Relaxed point defects in WBe3N4 (P-43m)

Each is one defect in a periodic cell, named by the atoms that it adds and removes. Nearby atoms may have rearranged, and its site needn't be the most stable one. Unless it was free, the lattice is the bulk crystal's, which may come from another functional.

One interstitial H atom (Be36HN48W12, charge +1), loosely relaxed in r2SCAN+rVV10:
97
Lattice="4.1428 8.2855 4.1428 4.1428 4.1428 -8.2855 -4.1428 8.2855 -4.1428" pbc="T T T"
H 1.42 14.224 -10.619
N 1.069 11.344 -9.37
N 3.067 13.488 -9.36
N 3.055 17.639 -9.368
W 4.156 4.176 -8.253
Be 2.069 10.346 -8.281
W -0.008 12.423 -8.296
Be 2.07 14.483 -8.268
W 4.131 16.564 -8.292
N 3.027 7.213 -7.22
N 1.067 9.358 -7.22
N 3.061 11.347 -7.216
N -1.077 11.355 -7.225
N 1.061 13.492 -7.221
N 5.217 13.495 -7.206
N 3.052 15.488 -7.224
N 5.208 17.635 -7.214
Be 2.042 8.303 -6.218
Be 0.007 10.356 -6.227
Be 4.134 10.356 -6.216
Be 2.066 12.418 -6.218
Be 6.204 12.406 -6.219
Be 4.133 14.491 -6.216
Be 2.063 16.566 -6.22
Be 6.204 16.557 -6.221
Be 4.142 18.623 -6.219
Be 3.89 6.323 -6.109
N 5.18 7.186 -5.251
N 3.03 5.21 -5.219
N 1.063 7.214 -5.219
N -1.067 9.356 -5.244
N 3.062 9.353 -5.214
N 5.206 11.35 -5.225
N 1.069 11.354 -5.224
N 3.057 13.498 -5.222
N 7.219 13.485 -5.2
N 1.065 15.498 -5.228
N 5.204 15.491 -5.224
N 3.065 17.643 -5.228
Be -2.008 10.391 -4.248
Be 6.203 10.355 -4.165
Be 2.045 6.214 -4.126
W -0.009 8.283 -4.147
W 4.14 8.289 -4.141
Be 2.061 10.359 -4.142
W 0.004 12.436 -4.149
W 4.128 12.422 -4.149
Be 2.064 14.502 -4.147
Be 6.18 14.496 -4.144
W 4.13 16.568 -4.148
N 1.068 5.209 -3.071
N -1.07 7.185 -3.074
N 3.06 7.217 -3.078
N -2.948 9.377 -3.055
N 1.064 9.353 -3.075
N 5.216 9.363 -3.076
N -1.08 11.357 -3.086
N 3.053 11.353 -3.073
N 7.214 11.371 -3.092
N 1.067 13.51 -3.064
N 5.199 13.499 -3.073
N 3.053 15.498 -3.072
Be 2.069 4.148 -2.084
Be 0.007 6.201 -2.073
Be 4.135 6.215 -2.072
Be 2.062 8.285 -2.072
Be 0.007 10.354 -2.075
Be 4.129 10.359 -2.073
Be 2.061 12.427 -2.073
Be 6.178 12.427 -2.078
Be -0.02 14.502 -2.073
Be 4.123 14.497 -2.075
Be 2.064 16.578 -2.089
Be -2.007 8.176 -2.039
N 1.07 3.066 -1.09
N -1.074 5.206 -1.076
N 3.066 5.216 -1.082
N 1.069 7.207 -1.08
N 3.061 9.357 -1.081
N 1.063 11.35 -1.079
N 5.206 11.354 -1.085
N 3.056 13.502 -1.073
N 1.045 15.521 -1.054
W -0.005 4.134 -0.005
Be 2.072 6.214 -0.009
W 0.004 8.277 0.004
W 4.134 8.283 -0.007
Be 2.067 10.351 -0.001
Be 6.207 10.352 -0.014
W 4.132 12.424 -0.004
Be 2.066 14.483 0.007
N 1.062 5.21 1.063
N 3.058 7.209 1.07
N 5.211 9.358 1.065
N 3.062 11.346 1.072
Be 2.069 4.16 2.053
Be 4.145 10.353 2.052

One interstitial H atom (Be36HN48W12, charge -1), loosely relaxed in r2SCAN+rVV10:
97
Lattice="4.1428 8.2855 4.1428 4.1428 4.1428 -8.2855 -4.1428 8.2855 -4.1428" pbc="T T T"
Be 2.068 12.423 -10.359
N 1.085 11.34 -9.371
W 4.142 4.142 -8.282
W 0.008 8.281 -8.286
Be 2.078 10.348 -8.291
W 0.018 12.402 -8.276
Be 2.084 14.503 -8.287
N 3.067 7.21 -7.306
N 1.078 9.356 -7.214
N 5.222 9.358 -7.198
N -1.077 11.34 -7.209
N 3.064 11.362 -7.223
N 1.08 13.518 -7.214
N 3.078 15.496 -7.21
Be 4.113 6.277 -6.152
Be 2.128 8.26 -6.167
Be 0.002 10.349 -6.215
Be 4.151 10.366 -6.215
Be 2.071 12.44 -6.224
Be 0.008 14.501 -6.207
Be 4.147 14.502 -6.218
Be 2.05 16.581 -6.244
Be 4.147 18.638 -6.218
N 3.069 5.124 -5.221
N 0.99 7.21 -5.226
H 3.071 7.2 -5.23
N 5.303 7.217 -5.222
N -1.081 9.364 -5.225
N 3.076 9.441 -5.219
N 1.073 11.364 -5.23
N 5.228 11.364 -5.224
N 3.074 13.504 -5.221
N 1.084 15.497 -5.214
N 5.216 15.497 -5.235
N 3.08 17.645 -5.214
W 0.012 4.142 -4.151
Be 2.13 6.267 -4.169
W 4.088 8.229 -4.201
Be 6.216 14.494 -4.177
Be -2.068 6.212 -4.145
W -0.019 8.296 -4.132
Be 6.195 10.326 -4.133
Be -2.073 10.356 -4.148
Be 2.08 10.366 -4.142
W 0.007 12.429 -4.144
W 4.146 12.423 -4.148
Be 2.077 14.502 -4.146
Be 2.077 18.637 -4.146
N 1.078 5.213 -3.075
N -1.085 7.205 -3.066
N 5.207 9.336 -3.086
N -3.065 9.353 -3.075
N 1.095 9.359 -3.071
N -1.063 11.346 -3.08
N 7.212 11.339 -3.077
N 3.069 11.362 -3.066
N 1.083 13.504 -3.067
N 5.219 13.498 -3.076
N 3.061 15.496 -3.077
N 3.069 7.211 -2.987
Be 2.077 4.136 -2.083
Be 0.002 6.213 -2.082
Be 2.077 8.286 -2.065
Be 4.158 10.326 -2.098
Be 0.015 10.351 -2.078
Be -2.058 12.428 -2.072
Be 2.076 12.425 -2.071
Be 6.214 12.392 -2.079
Be 0.01 14.502 -2.069
Be 4.119 14.493 -2.078
Be 2.073 16.569 -2.075
N 1.085 3.063 -1.094
N -1.073 5.222 -1.091
N 3.066 5.208 -1.069
N 1.072 7.202 -1.071
N -1.06 9.352 -1.084
N 3.071 9.363 -1.065
N 5.216 11.339 -1.081
N 1.079 11.352 -1.079
N -1.057 13.507 -1.081
N 3.063 13.495 -1.076
N 1.079 15.502 -1.076
W 0.018 4.153 -0.028
Be 2.074 6.207 0.008
W 0.007 8.286 -0.002
W 4.147 8.282 -0.005
Be 2.081 10.359 0.001
W 0.002 12.425 -0.004
N 3.072 7.207 1.071
N 1.083 9.361 1.074
N 5.22 9.354 1.072
N 3.075 11.358 1.07
N 1.08 13.497 1.069
Be 2.079 8.282 2.068
Be 4.148 10.354 2.067
Be 2.075 12.427 2.064
N 3.075 9.352 3.054

One interstitial H atom (Be36HN48W12, atomic moments summing to 0.9 μB), loosely relaxed in r2SCAN+rVV10:
97
Lattice="4.1428 8.2855 4.1428 4.1428 4.1428 -8.2855 -4.1428 8.2855 -4.1428" pbc="T T T"
H 1.322 14.26 -10.645
N 1.078 11.347 -9.364
N 3.053 17.643 -9.361
N 3.07 13.494 -9.349
W 4.107 4.171 -8.258
Be 2.071 10.35 -8.28
W -0.003 12.418 -8.292
W 4.148 12.421 -8.278
Be 2.068 14.491 -8.268
W 4.132 16.571 -8.292
N 3.036 7.212 -7.226
N 1.079 9.359 -7.216
N 5.207 9.353 -7.219
N 3.062 11.349 -7.209
N -1.076 11.352 -7.223
N 1.062 13.492 -7.217
N 3.05 15.495 -7.222
Be 2.048 8.304 -6.217
Be 0.012 10.351 -6.229
Be 4.139 10.36 -6.213
Be 2.067 12.417 -6.214
Be 4.132 14.498 -6.222
Be 2.064 16.565 -6.211
Be 4.13 18.632 -6.222
Be 3.887 6.315 -6.109
N -1.058 9.352 -5.253
N 3.036 5.203 -5.212
N 1.067 7.212 -5.22
N 5.178 7.2 -5.231
N 3.063 9.364 -5.219
N 1.068 11.353 -5.223
N 5.218 11.354 -5.22
N 3.062 13.498 -5.226
N 1.063 15.494 -5.226
N 5.206 15.497 -5.238
N 3.061 17.631 -5.213
Be -2.014 10.352 -4.228
Be 2.066 14.498 -4.15
Be 6.203 14.483 -4.187
Be 2.047 6.21 -4.123
W -0.011 8.28 -4.15
W 4.132 8.299 -4.127
Be 2.06 10.358 -4.146
Be 6.219 10.366 -4.124
W -0.002 12.435 -4.146
W 4.136 12.421 -4.149
W 4.14 16.563 -4.145
N 1.075 5.211 -3.065
N -1.065 7.176 -3.08
N 3.055 7.209 -3.068
N -2.907 9.35 -3.059
N 1.061 9.354 -3.074
N 5.212 9.361 -3.058
N 3.054 11.35 -3.074
N -1.082 11.36 -3.077
N 1.072 13.503 -3.073
N 5.217 13.493 -3.08
N 3.062 15.486 -3.079
N 7.215 11.332 -3.039
Be 2.068 4.144 -2.079
Be 0.007 6.199 -2.076
Be 4.131 6.212 -2.068
Be -2.016 8.205 -2.074
Be 2.058 8.283 -2.071
Be 0 10.357 -2.072
Be 4.126 10.356 -2.066
Be 2.063 12.427 -2.077
Be 6.195 12.391 -2.085
Be 0.002 14.521 -2.056
Be 4.135 14.491 -2.083
Be 2.046 16.544 -2.063
N 1.077 3.063 -1.083
N -1.072 5.205 -1.074
N 3.062 5.217 -1.08
N 1.068 7.207 -1.084
N 3.057 9.354 -1.077
N 5.202 11.342 -1.078
N 1.061 11.354 -1.084
N 3.062 13.5 -1.088
N 1.045 15.511 -1.085
W 0.002 4.133 -0.008
Be 2.07 6.218 -0.008
W 4.133 8.281 -0.001
Be 6.203 10.343 -0.007
Be 2.064 10.358 -0.009
W 4.136 12.43 -0.005
Be 2.042 14.515 -0.034
N 3.052 7.209 1.066
N 1.068 9.364 1.069
N 5.213 9.354 1.064
N 3.053 11.36 1.059
N 1.067 13.497 1.067
Be 2.069 4.163 2.065
Be 2.076 8.299 2.074
Be 4.127 10.346 2.06
Be 2.06 12.423 2.057
N 3.074 9.377 3.03

One interstitial H atom (Be36HN48W12, charge +1), relaxed in HSE06:
97
Lattice="4.1428 8.2855 4.1428 4.1428 4.1428 -8.2855 -4.1428 8.2855 -4.1428" pbc="T T T"
W 0.014 12.457 -12.398
H 1.432 14.222 -10.622
N 1.065 11.351 -9.368
N 3.069 13.483 -9.356
N 3.057 17.633 -9.364
Be 2.069 10.349 -8.283
W -0.007 12.422 -8.292
W 4.147 12.421 -8.279
Be 2.066 14.483 -8.27
W 4.132 16.564 -8.291
N 3.028 7.22 -7.227
N 1.066 9.355 -7.226
N 5.201 9.352 -7.224
N -1.076 11.357 -7.226
N 3.062 11.353 -7.22
N 1.058 13.489 -7.221
N 5.215 13.495 -7.209
N 3.052 15.492 -7.228
N 5.206 17.632 -7.218
Be 2.043 8.304 -6.217
Be 0.008 10.354 -6.228
Be 4.133 10.36 -6.217
Be 2.066 12.418 -6.215
Be 6.205 12.407 -6.22
Be 4.132 14.493 -6.218
Be 2.063 16.566 -6.217
Be 6.204 16.557 -6.221
Be 4.144 18.624 -6.22
Be 3.882 6.334 -6.1
N 3.035 5.206 -5.213
N 1.06 7.217 -5.218
N 5.17 7.195 -5.241
N -1.061 9.349 -5.243
N 3.066 9.353 -5.212
N 1.065 11.356 -5.222
N 5.204 11.355 -5.223
N 3.062 13.496 -5.219
N 7.226 13.48 -5.195
N 1.061 15.5 -5.225
N 5.201 15.494 -5.221
N 3.069 17.643 -5.224
Be -2.005 10.387 -4.251
Be 6.203 10.356 -4.166
Be 2.044 6.213 -4.126
W -0.006 8.281 -4.147
W 4.136 8.295 -4.135
Be 2.061 10.359 -4.143
W 0.003 12.434 -4.148
W 4.129 12.424 -4.148
Be 2.063 14.5 -4.148
Be 6.18 14.495 -4.145
W 4.132 16.568 -4.148
N 1.067 5.203 -3.073
N -1.066 7.183 -3.081
N 3.06 7.218 -3.079
N -2.949 9.372 -3.059
N 1.062 9.351 -3.077
N 5.216 9.361 -3.076
N -1.08 11.358 -3.088
N 3.056 11.356 -3.077
N 7.218 11.374 -3.095
N 1.064 13.505 -3.068
N 5.197 13.498 -3.075
N 3.055 15.501 -3.077
Be 2.069 4.146 -2.08
Be 0.009 6.2 -2.075
Be 4.134 6.214 -2.071
Be 2.063 8.286 -2.072
Be 0.003 10.351 -2.076
Be 4.129 10.358 -2.073
Be 2.061 12.426 -2.074
Be 6.18 12.428 -2.079
Be -0.023 14.497 -2.077
Be 4.123 14.497 -2.076
Be 2.064 16.577 -2.09
Be -2.005 8.173 -2.043
N 1.066 3.068 -1.083
N -1.071 5.205 -1.074
N 3.069 5.213 -1.076
N 1.066 7.212 -1.079
N 3.066 9.353 -1.074
N 1.058 11.353 -1.079
N 5.204 11.358 -1.084
N 3.061 13.497 -1.07
N 1.041 15.519 -1.057
W -0.006 4.138 -0.006
Be 2.069 6.215 -0.01
W 4.136 8.282 -0.004
Be 2.066 10.352 -0.002
Be 6.205 10.353 -0.014
W 4.134 12.423 -0.003
Be 2.065 14.481 0.004
N 3.06 7.211 1.066
N 5.209 9.356 1.064
N 3.063 11.349 1.069
Be 2.064 4.158 2.054
Be 4.145 10.353 2.053

One interstitial H atom (Be36HN48W12, atomic moments summing to 0.9 μB), loosely relaxed in HSE06:
97
Lattice="4.1428 8.2855 4.1428 4.1428 4.1428 -8.2855 -4.1428 8.2855 -4.1428" pbc="T T T"
H 1.293 14.228 -10.663
N 1.077 11.351 -9.363
N 3.055 17.636 -9.358
N 3.075 13.492 -9.347
Be 2.074 10.349 -8.283
W 0 12.42 -8.296
W 4.144 12.421 -8.282
Be 2.067 14.489 -8.271
W 4.133 16.571 -8.292
N 3.032 7.217 -7.227
N 1.077 9.358 -7.223
N 5.203 9.35 -7.222
N -1.07 11.355 -7.228
N 3.065 11.351 -7.213
N 1.06 13.489 -7.221
N 3.05 15.498 -7.228
Be 2.043 8.309 -6.216
Be 0.014 10.351 -6.23
Be 4.139 10.36 -6.215
Be 2.069 12.417 -6.215
Be 4.13 14.499 -6.225
Be 2.064 16.56 -6.209
Be 4.128 18.629 -6.222
Be 3.855 6.351 -6.076
N -1.046 9.349 -5.258
N 3.034 5.204 -5.208
N 1.067 7.217 -5.217
N 5.163 7.206 -5.226
N 3.066 9.359 -5.211
N 1.067 11.356 -5.222
N 5.213 11.357 -5.218
N 3.068 13.494 -5.224
N 1.06 15.494 -5.222
N 5.2 15.502 -5.235
N 3.062 17.626 -5.207
Be -2.007 10.341 -4.227
Be 2.068 14.495 -4.151
Be 6.197 14.487 -4.188
Be 2.043 6.212 -4.119
W -0.013 8.28 -4.149
W 4.13 8.301 -4.125
Be 2.059 10.36 -4.142
Be 6.216 10.361 -4.124
W 0.001 12.432 -4.147
W 4.136 12.423 -4.148
W 8.223 12.457 -4.115
W 4.139 16.564 -4.143
N 1.075 5.203 -3.067
N -1.053 7.169 -3.083
N 3.058 7.215 -3.072
N -2.874 9.333 -3.082
N 1.06 9.349 -3.078
N 5.209 9.355 -3.06
N -1.075 11.365 -3.078
N 3.061 11.351 -3.078
N 1.072 13.495 -3.08
N 5.213 13.49 -3.083
N 3.069 15.487 -3.085
N 7.205 11.321 -3.029
Be 2.072 4.142 -2.079
Be 0.012 6.197 -2.078
Be 4.133 6.211 -2.068
Be -2.008 8.203 -2.085
Be 2.058 8.285 -2.068
Be 0.001 10.356 -2.074
Be 4.126 10.356 -2.063
Be 2.066 12.425 -2.079
Be 6.192 12.391 -2.082
Be 0.011 14.521 -2.055
Be 4.135 14.492 -2.082
Be 2.047 16.54 -2.061
N 1.075 3.066 -1.08
N -1.066 5.201 -1.073
N 3.068 5.215 -1.077
N 1.067 7.21 -1.081
N 3.062 9.352 -1.072
N 5.197 11.346 -1.073
N 1.059 11.358 -1.084
N 3.07 13.493 -1.087
N 1.056 15.504 -1.087
W 0.001 4.13 -0.006
Be 2.071 6.216 -0.009
W 4.136 8.281 0.001
Be 6.204 10.343 -0.005
Be 2.063 10.359 -0.011
W 4.136 12.431 -0.006
Be 2.045 14.517 -0.037
N 3.057 7.211 1.062
N 1.062 9.361 1.062
N 5.21 9.353 1.061
N 3.056 11.366 1.052
N 1.064 13.492 1.065
Be 2.067 4.161 2.061
Be 2.072 8.299 2.067
Be 4.125 10.349 2.057
Be 2.06 12.423 2.055
N 3.065 9.387 3.021

One interstitial H atom (Be36HN48W12, charge -1), relaxed in HSE06:
97
Lattice="4.1428 8.2855 4.1428 4.1428 4.1428 -8.2855 -4.1428 8.2855 -4.1428" pbc="T T T"
N 1.081 11.348 -9.369
W 4.143 4.142 -8.282
W 0.009 8.28 -8.284
Be 2.076 10.351 -8.292
W 0.016 12.405 -8.277
Be 2.087 14.503 -8.287
N 3.066 7.211 -7.307
N 1.075 9.355 -7.22
N 5.219 9.355 -7.201
N -1.075 11.346 -7.212
N 3.066 11.366 -7.225
N 1.077 13.517 -7.217
N 3.083 15.499 -7.213
Be 4.114 6.278 -6.152
Be 2.129 8.259 -6.163
Be 0.002 10.35 -6.218
Be 4.15 10.365 -6.213
Be 2.069 12.44 -6.223
Be 0.006 14.504 -6.208
Be 4.148 14.501 -6.216
Be 2.05 16.581 -6.244
Be 4.147 18.638 -6.215
N 3.072 5.122 -5.22
N 0.988 7.21 -5.225
H 3.059 7.194 -5.235
N 5.302 7.218 -5.221
N -1.074 9.361 -5.222
N 3.08 9.436 -5.214
N 1.068 11.367 -5.227
N 5.226 11.366 -5.222
N 3.077 13.5 -5.218
N 1.08 15.5 -5.211
N 5.214 15.5 -5.232
N 3.085 17.641 -5.209
W 0.011 4.141 -4.151
Be 2.132 6.267 -4.168
W 4.087 8.224 -4.207
Be 6.214 14.493 -4.177
Be -2.068 6.213 -4.144
W -0.016 8.293 -4.134
Be 6.195 10.325 -4.132
Be -2.072 10.353 -4.149
Be 2.08 10.366 -4.143
W 0.007 12.43 -4.143
W 4.145 12.421 -4.148
Be 2.077 14.502 -4.146
Be 2.078 18.638 -4.147
N 1.073 5.207 -3.076
N -1.08 7.207 -3.069
N 5.204 9.331 -3.091
N -3.068 9.35 -3.078
N 1.093 9.355 -3.075
N -1.06 11.349 -3.085
N 7.216 11.342 -3.08
N 3.072 11.365 -3.068
N 1.08 13.501 -3.07
N 5.214 13.493 -3.079
N 3.061 15.499 -3.079
N 3.072 7.218 -2.995
Be 0.007 2.069 -2.076
Be 2.076 4.137 -2.08
Be 0.001 6.211 -2.079
Be -2.073 8.28 -2.076
Be 2.078 8.285 -2.063
Be 4.161 10.324 -2.1
Be 0.016 10.35 -2.079
Be -2.055 12.428 -2.072
Be 2.076 12.425 -2.072
Be 6.214 12.391 -2.08
Be 0.008 14.502 -2.07
Be 4.117 14.493 -2.079
Be 2.073 16.57 -2.074
N 1.082 3.067 -1.088
N -1.069 5.219 -1.083
N 3.07 5.207 -1.065
N 1.066 7.208 -1.068
N -1.056 9.349 -1.082
N 3.076 9.361 -1.061
N 5.213 11.343 -1.078
N 1.075 11.355 -1.077
N -1.051 13.504 -1.076
N 3.066 13.493 -1.072
N 1.075 15.504 -1.074
W 0.016 4.15 -0.024
Be 2.072 6.209 0.008
W 0.007 8.287 0
W 4.148 8.283 -0.004
Be 2.081 10.359 0
W 0.004 12.426 -0.003
N 3.074 7.212 1.066
N 1.082 9.358 1.071
N 5.218 9.352 1.069
N 3.077 11.361 1.067
N 1.077 13.496 1.067
Be 2.08 8.283 2.069
Be 2.076 12.427 2.065
N 3.08 9.351 3.057
